Relaxed surfaces of AuSn2Pt2Te2 (P-3m1)

Miller indices refer to the conventional cell with roughly a = 4.1 Å, c = 10.9 Å. A slab's termination, or an adsorbate's site, needn't be the most stable one. Unless it was free, the lattice is the bulk crystal's, which may come from another functional.

A (0001) slab (1 Au, 2 Pt, 2 Sn and 2 Te atoms), relaxed in RPBE:
7
Lattice="4.1758 0 0 -2.0879 3.6163 0 0 0 22.6195" pbc="T T F"
Te 0 2.411 7.101
Pt 0 0 8.395
Sn 2.088 1.205 9.675
Au 0 0 11.31
Sn 0 2.411 12.945
Pt 0 0 14.225
Te 2.088 1.205 15.519

A (0001) slab with O added as an adsorbate (3 Au, 1 O, 6 Pt, 6 Sn and 6 Te atoms), relaxed in RPBE with the first 12 atoms held:
22
Lattice="0 7.2327 0 -6.2637 3.6163 0 0 0 22.6195" pbc="T T F"
Te -4.176 2.411 5.851
Te 0 2.411 5.851
Te -2.088 6.027 5.851
Pt 0 0 7.145
Pt -2.088 3.616 7.145
Pt -4.176 7.233 7.145
Sn -2.088 1.205 8.425
Sn -4.176 4.822 8.425
Sn 0 4.822 8.425
Au 0 0 10.06
Au -2.088 3.616 10.06
Au -4.176 7.233 10.06
Sn -4.115 2.376 11.6
Sn -6.197 5.954 11.773
Sn -1.991 6.006 11.773
Pt -2.043 3.52 12.945
Pt -4.069 7.242 12.945
Pt -6.062 3.5 12.967
Te -4.058 4.822 14.26
Te -6.206 8.336 14.26
Te -2.575 1.487 14.612
O -0.911 0.526 14.752

A (0001) slab with O added as an adsorbate (3 Au, 1 O, 6 Pt, 6 Sn and 6 Te atoms), relaxed in RPBE with the first 12 atoms held:
22
Lattice="0 7.2327 0 -6.2637 3.6163 0 0 0 22.6195" pbc="T T F"
Te -4.176 2.411 5.851
Te 0 2.411 5.851
Te -2.088 6.027 5.851
Pt 0 0 7.145
Pt -2.088 3.616 7.145
Pt -4.176 7.233 7.145
Sn -2.088 1.205 8.425
Sn -4.176 4.822 8.425
Sn 0 4.822 8.425
Au 0 0 10.06
Au -2.088 3.616 10.06
Au -4.176 7.233 10.06
Sn -0.009 2.416 11.692
Sn -2.079 6.032 11.692
Sn -4.176 9.634 11.692
Pt -2.082 3.613 12.989
Pt -4.176 7.24 12.989
Pt -0.006 7.229 12.989
Te -4.176 4.822 14.213
Te -2.088 1.205 14.295
Te 0 4.822 14.295
O -4.176 4.822 16.055

A (0001) slab with O added as an adsorbate (3 Au, 1 O, 6 Pt, 6 Sn and 6 Te atoms), relaxed in RPBE with the first 12 atoms held:
22
Lattice="0 7.2327 0 -6.2637 3.6163 0 0 0 22.6195" pbc="T T F"
Te -4.176 2.411 5.851
Te 0 2.411 5.851
Te -2.088 6.027 5.851
Pt 0 0 7.145
Pt -2.088 3.616 7.145
Pt -4.176 7.233 7.145
Sn -2.088 1.205 8.425
Sn -4.176 4.822 8.425
Sn 0 4.822 8.425
Au 0 0 10.06
Au -2.088 3.616 10.06
Au -4.176 7.233 10.06
Sn -0.014 2.419 11.479
Sn -2.061 6.086 11.855
Sn -4.213 9.591 11.855
Pt -2.011 3.572 12.919
Pt -6.235 3.795 12.988
Pt -4.316 7.119 12.988
Te -4.079 4.766 14.301
Te -1.711 1.416 14.565
Te -6.258 8.006 14.565
O -0.409 2.647 15.592

A (0001) slab (3 Au, 6 Pt, 6 Sn and 6 Te atoms), relaxed in RPBE with the first 12 atoms held:
21
Lattice="0 7.2327 0 -6.2637 3.6163 0 0 0 22.6195" pbc="T T F"
Te -4.176 2.411 5.851
Te 0 2.411 5.851
Te -2.088 6.027 5.851
Pt 0 0 7.145
Pt -2.088 3.616 7.145
Pt -4.176 7.233 7.145
Sn -2.088 1.205 8.425
Sn -4.176 4.822 8.425
Sn 0 4.822 8.425
Au 0 0 10.06
Au -2.088 3.616 10.06
Au -4.176 7.233 10.06
Sn -4.171 2.408 11.735
Sn -6.257 6.021 11.737
Sn -2.079 6.025 11.737
Pt -6.255 3.611 12.973
Pt -2.079 3.612 12.965
Pt -4.167 7.227 12.965
Te -2.083 1.203 14.278
Te -4.164 4.818 14.277
Te -6.254 8.43 14.277

A (0001) slab with O2H added as an adsorbate (3 Au, 1 H, 2 O, 6 Pt, 6 Sn and 6 Te atoms), relaxed in RPBE with the first 12 atoms held:
24
Lattice="0 7.2327 0 -6.2637 3.6163 0 0 0 22.6195" pbc="T T F"
Te -4.176 2.411 5.851
Te 0 2.411 5.851
Te -2.088 6.027 5.851
Pt 0 0 7.145
Pt -2.088 3.616 7.145
Pt -4.176 7.233 7.145
Sn -2.088 1.205 8.425
Sn -4.176 4.822 8.425
Sn 0 4.822 8.425
Au 0 0 10.06
Au -2.088 3.616 10.06
Au -4.176 7.233 10.06
Sn -6.228 6.003 11.628
Sn -2.103 6.029 11.78
Sn -4.184 9.641 11.759
Pt -2.031 3.56 12.924
Pt -6.262 3.67 13.006
Pt -4.23 7.209 13.012
Te -2.14 1.235 14.289
Te -0.062 4.841 14.271
Te -4.315 4.902 14.446
O -5.865 5.291 15.926
H -5.535 6.863 16.946
O -5.326 5.921 17.118
